Relaxed structures from a DFT study of the aqueous cleavage of the B-N bond of B(OH)2-NHB(NH2)2 (a cluster model of boron nitride) by acid hydrolysis with H3O⁺; 3 further explicit waters

They can include metastable forms and fragments. Learned potentials proposed many of the starting structures.

The reactants' complex (2 B, 16 H, 3 N and 6 O atoms, charge +1, singlet), relaxed in B3LYP-D4 in a continuum of water:
27
pbc="F F F"
N -0.298 1.701 2.61
B 0.032 0.963 1.472
N 1.466 1.072 0.941
N -0.833 0.105 0.736
B -2.218 -0.222 0.964
O -2.908 -1.086 0.159
O -2.864 0.359 2.035
O 1.21 1.591 -1.879
O 1.089 -1.169 -1.973
O -1.495 -2.144 -1.889
O 2.418 -1.55 0.427
H -1.226 1.678 3.018
H 0.364 2.298 3.096
H 1.908 0.122 0.886
H 1.46 1.423 -0.04
H -0.417 -0.359 -0.068
H -2.383 -1.463 -0.595
H -3.789 0.078 2.106
H 1.918 2.02 -2.386
H -0.58 -1.776 -1.956
H 0.397 2.053 -2.14
H 1.134 -0.184 -2.034
H 1.552 -1.501 -2.757
H 2.071 1.682 1.499
H -1.912 -1.94 -2.74
H 1.956 -1.538 -0.445
H 1.945 -2.213 0.954

The products' complex (2 B, 16 H, 3 N and 6 O atoms, charge +1, singlet), relaxed in B3LYP-D4 in a continuum of water:
27
pbc="F F F"
N -1.433 0.819 -1.547
B -0.02 0.806 -1.597
N 0.761 0.203 -2.588
N 0.727 1.46 -0.423
B 1.683 -2.012 0.225
O 0.623 -2.75 -0.216
O 2.957 -2.32 -0.205
O -1.786 -1.615 0.225
O 1.599 -0.941 1.084
O -0.716 -0.286 2.381
O -1.056 2.354 1.66
H -1.985 0.533 -2.352
H -1.938 1.44 -0.92
H 0.359 -0.261 -3.396
H 1.775 0.165 -2.551
H 1.396 2.17 -0.743
H -0.272 -2.368 -0.014
H 2.967 -3.049 -0.843
H 0.093 1.902 0.273
H -1.754 -0.875 -0.416
H -1.562 -1.182 1.08
H 1.27 0.74 0.091
H 0.735 -0.808 1.543
H -0.831 -0.454 3.328
H -0.869 0.68 2.246
H -0.76 3.056 2.261
H -1.964 2.594 1.417

An intermediate (2 B, 16 H, 3 N and 6 O atoms, charge +1, singlet), relaxed in B3LYP-D4 in a continuum of water:
27
pbc="F F F"
N -0.031 0.112 2.377
B 1.098 0.204 1.514
N 2.404 -0.136 1.89
N 0.863 0.654 0.077
B 0.539 -0.474 -1.053
O -0.861 -1.005 -0.792
O 1.398 -1.604 -0.944
O -1.116 -2.376 1.38
O -1.182 2.381 -2.397
O -2.621 0.854 -0.694
O 0.562 0.265 -2.289
H 0.109 0.007 3.379
H -0.887 0.616 2.159
H 2.308 -1.396 -1.197
H 3.189 -0.128 1.246
H 0.111 1.354 0.039
H -1.606 -0.298 -0.76
H 1.699 1.144 -0.261
H -0.963 -1.62 0.016
H -0.499 -3.122 1.456
H -0.717 -1.651 1.919
H -0.751 3.161 -2.015
H -0.483 1.682 -2.421
H -3.475 0.625 -1.093
H -2.207 1.52 -1.305
H 2.642 -0.449 2.826
H 0.474 -0.321 -3.055

An intermediate (2 B, 16 H, 3 N and 6 O atoms, charge +1, singlet), relaxed in B3LYP-D4 in a continuum of water:
27
pbc="F F F"
N 1.841 0.526 -0.111
B 1.261 -0.041 1.169
N 2.03 -0.177 2.3
N -0.161 -0.45 1.075
B -0.412 -1.804 0.092
O 0.421 -2.87 0.57
O -1.813 -2.129 0.183
O 0.04 -1.336 -1.221
O -1.737 0.316 -2.458
O 0.672 3.019 -0.391
O -1.705 1.721 -0.151
H 2.866 0.562 -0.125
H 1.503 -0.055 -0.901
H 1.659 -0.543 3.174
H 3.015 0.073 2.339
H -0.543 -0.685 1.996
H 0.018 -3.338 1.315
H -2.368 -1.471 -0.258
H 0.267 -2.086 -1.791
H 1.473 1.509 -0.278
H -1.103 -0.344 -2.075
H -2.537 -0.191 -2.666
H -1.872 1.271 -1.02
H 0.746 3.429 -1.266
H -0.256 2.68 -0.336
H -2.552 2.093 0.134
H -0.754 0.318 0.699
